Relaxed structures from a DFT study of Zn at the Σ19 (116)[1-10] symmetric tilt grain boundary in bcc Mo

They can include metastable forms and reference structures, such as a clean host or a free molecule. Learned potentials proposed many of the starting structures, and made any amorphous part.

A slab (Mo107Zn), relaxed in r2SCAN with the first 14 atoms held:
108
Lattice="4.4559 6.867 0 -4.4559 6.867 0 0 0 39.98" pbc="T T F"
Mo -1.113 6.954 18.646
Mo 3.343 6.954 18.646
Mo 1.115 4.88 19.193
Mo 1.115 11.747 19.193
Mo -1.113 2.616 19.312
Mo -1.113 9.483 19.312
Mo 1.115 2.745 20.704
Mo -1.113 4.949 20.741
Mo 1.115 9.612 20.704
Mo -1.113 11.816 20.741
Mo -3.341 7.062 21.288
Mo 1.115 7.062 21.288
Mo -1.113 2.389 22.086
Mo -1.113 9.256 22.086
Mo -1.113 4.174 6.502
Mo -1.113 11.041 6.502
Mo 1.115 1.93 7
Mo 1.115 8.797 7
Mo -1.113 6.52 7.425
Mo 3.343 6.52 7.425
Mo 1.115 4.43 7.797
Mo 1.115 11.297 7.797
Mo -1.113 2.311 8.277
Mo -1.113 9.178 8.277
Mo -3.341 6.999 8.817
Mo 1.115 6.999 8.817
Mo -1.113 4.839 9.398
Mo -1.113 11.706 9.398
Mo 1.115 2.672 9.898
Mo 1.115 9.539 9.898
Mo -1.113 7.359 10.407
Mo 3.343 7.359 10.407
Mo -3.341 5.187 10.886
Mo 1.115 5.187 10.885
Mo -1.113 3.009 11.397
Mo -1.113 9.876 11.397
Mo -3.341 7.708 11.909
Mo 1.115 7.708 11.909
Mo -1.113 5.547 12.441
Mo 3.343 5.547 12.441
Mo 1.115 3.385 12.955
Mo 1.115 10.252 12.955
Mo -1.113 8.074 13.437
Mo 3.343 8.074 13.437
Mo -3.341 5.916 13.976
Mo 1.115 5.916 13.976
Mo -1.113 3.743 14.471
Mo -1.113 10.61 14.471
Mo -3.341 8.43 14.96
Mo 1.115 8.43 14.96
Mo -1.113 6.265 15.511
Mo 3.343 6.265 15.511
Mo 1.115 4.111 16.024
Mo 1.115 10.978 16.024
Mo -1.113 1.9 16.449
Mo -1.113 8.767 16.449
Mo -3.341 6.627 17.088
Mo 1.115 6.627 17.088
Mo -1.113 4.501 17.548
Mo -1.113 11.368 17.548
Mo 1.115 2.259 17.934
Mo 1.115 9.126 17.935
Mo 1.115 4.637 22.433
Mo 1.115 11.503 22.43
Mo -1.113 6.749 22.874
Mo 3.343 6.749 22.874
Mo 1.115 2.022 23.543
Mo 1.115 8.888 23.547
Mo -1.112 4.237 23.959
Mo -1.113 11.104 23.959
Mo -3.341 6.387 24.467
Mo 1.115 6.388 24.459
Mo -1.112 8.547 25.027
Mo 3.342 8.547 25.027
Mo 1.115 3.863 25.514
Mo 1.115 10.728 25.513
Mo -1.109 6.036 26
Mo 3.339 6.035 26
Mo -3.341 8.191 26.538
Mo 1.115 8.191 26.559
Mo -1.114 3.51 27.03
Mo -1.112 10.376 27.03
Mo 1.115 5.669 27.542
Mo -3.341 5.672 27.554
Mo -1.106 7.829 28.062
Mo 3.336 7.829 28.062
Mo 1.115 3.13 28.575
Mo 1.115 9.997 28.582
Mo -1.11 5.308 29.093
Mo 3.34 5.308 29.093
Mo -3.341 7.466 29.556
Mo 1.115 7.455 29.625
Mo -1.124 2.788 30.084
Mo -1.102 9.655 30.084
Mo 1.115 4.934 30.604
Mo 1.115 11.826 30.599
Mo -1.141 7.129 31.132
Mo 3.371 7.129 31.133
Mo 1.115 2.376 31.637
Mo 1.115 9.32 31.679
Mo -1.07 4.583 32.179
Mo -1.155 11.45 32.179
Mo -3.34 6.622 32.545
Zn 1.115 6.717 32.661
Mo -1.075 2.19 33.006
Mo -1.15 9.057 33.006
Mo 1.116 3.923 33.482
Mo 1.115 11.087 33.458
